Relaxed crystal structures

NaIn7Te4Se16 (I-4), relaxed in r2SCAN+rVV10:
{"group": "I-4", "cell": {"a": 10.62, "c": 14.06}, "sites": [["Na", "2a", 0, 0, 0], ["In", "2b", 0, 0, 0.5], ["In", "2c", 0, 0.5, 0.25], ["In", "2d", 0, 0.5, 0.75], ["In", "4e", 0, 0, 0.2518], ["In", "4f", 0, 0.5, 0.004], ["Te", "8g", 0.2395, 0.2499, 0.8587], ["Se", "8g", 0.0048, 0.3184, 0.6223], ["Se", "8g", 0.0063, 0.8052, 0.8615], ["Se", "8g", 0.0082, 0.3137, 0.1273], ["Se", "8g", 0.0093, 0.816, 0.3767]]}

In7GaTe4Se16 (I-4), relaxed in r2SCAN+rVV10:
{"group": "I-4", "cell": {"a": 10.685, "c": 13.807}, "sites": [["In", "2a", 0, 0, 0], ["In", "2b", 0, 0, 0.5], ["In", "2c", 0, 0.5, 0.25], ["In", "4e", 0, 0, 0.2491], ["In", "4f", 0, 0.5, 0.5041], ["Ga", "2d", 0, 0.5, 0.75], ["Te", "8g", 0.248, 0.2498, 0.627], ["Se", "8g", 0.0054, 0.3243, 0.8638], ["Se", "8g", 0.0059, 0.3177, 0.3772], ["Se", "8g", 0.007, 0.8158, 0.1245], ["Se", "8g", 0.0073, 0.8168, 0.6253]]}

AuIn7Te4Se16 (I-4), relaxed in r2SCAN+rVV10:
{"group": "I-4", "cell": {"a": 10.615, "c": 14.034}, "sites": [["Au", "2a", 0, 0, 0], ["In", "2b", 0, 0, 0.5], ["In", "2c", 0, 0.5, 0.25], ["In", "2d", 0, 0.5, 0.75], ["In", "4e", 0, 0, 0.2555], ["In", "4f", 0, 0.5, 0.0011], ["Te", "8g", 0.2446, 0.2448, 0.1221], ["Se", "8g", 0.0042, 0.1765, 0.8734], ["Se", "8g", 0.0071, 0.6826, 0.6245], ["Se", "8g", 0.0094, 0.1856, 0.3775], ["Se", "8g", 0.0101, 0.6847, 0.1259]]}

AgIn7Te4Se16 (I-4), relaxed in r2SCAN+rVV10:
{"group": "I-4", "cell": {"a": 10.627, "c": 13.931}, "sites": [["Ag", "2a", 0, 0, 0], ["In", "2b", 0, 0, 0.5], ["In", "2c", 0, 0.5, 0.25], ["In", "2d", 0, 0.5, 0.75], ["In", "4e", 0, 0, 0.2506], ["In", "4f", 0, 0.5, 0.0026], ["Te", "8g", 0.2406, 0.2472, 0.8632], ["Se", "8g", 0.0043, 0.8131, 0.8715], ["Se", "8g", 0.0052, 0.3172, 0.6236], ["Se", "8g", 0.0091, 0.3137, 0.1265], ["Se", "8g", 0.0099, 0.8159, 0.3758]]}

LiIn7Te4Se16 (I-4), relaxed in r2SCAN+rVV10:
{"group": "I-4", "cell": {"a": 10.614, "c": 13.856}, "sites": [["Li", "2a", 0, 0, 0], ["In", "2b", 0, 0, 0.5], ["In", "2c", 0, 0.5, 0.25], ["In", "2d", 0, 0.5, 0.75], ["In", "4e", 0, 0, 0.2468], ["In", "4f", 0, 0.5, 0.002], ["Te", "8g", 0.2395, 0.2468, 0.8604], ["Se", "8g", 0.0039, 0.813, 0.8755], ["Se", "8g", 0.0046, 0.3162, 0.6239], ["Se", "8g", 0.0098, 0.3134, 0.1262], ["Se", "8g", 0.0097, 0.8165, 0.3742]]}

In8Te3Se16S (I4/m), relaxed in r2SCAN+rVV10:
{"group": "I4/m", "cell": {"a": 10.584, "c": 13.954}, "sites": [["In", "16i", 0.2441, 0.2474, 0.3754], ["Te", "2a", 0, 0, 0], ["Te", "4d", 0, 0.5, 0.25], ["Se", "8h", 0.0672, 0.7403, 0], ["Se", "8h", 0.2633, 0.4385, 0], ["Se", "16i", 0.0663, 0.2414, 0.2457], ["S", "2b", 0, 0, 0.5]]}

TlIn7Te4Se16 (I-4), relaxed in r2SCAN+rVV10:
{"group": "I-4", "cell": {"a": 10.697, "c": 13.983}, "sites": [["Tl", "2a", 0, 0, 0], ["In", "2b", 0, 0, 0.5], ["In", "2c", 0, 0.5, 0.25], ["In", "2d", 0, 0.5, 0.75], ["In", "4e", 0, 0, 0.2522], ["In", "4f", 0, 0.5, 0.0006], ["Te", "8g", 0.249, 0.25, 0.8741], ["Se", "8g", 0.0065, 0.3177, 0.6247], ["Se", "8g", 0.0061, 0.8142, 0.8698], ["Se", "8g", 0.0067, 0.317, 0.1254], ["Se", "8g", 0.0071, 0.8167, 0.3761]]}
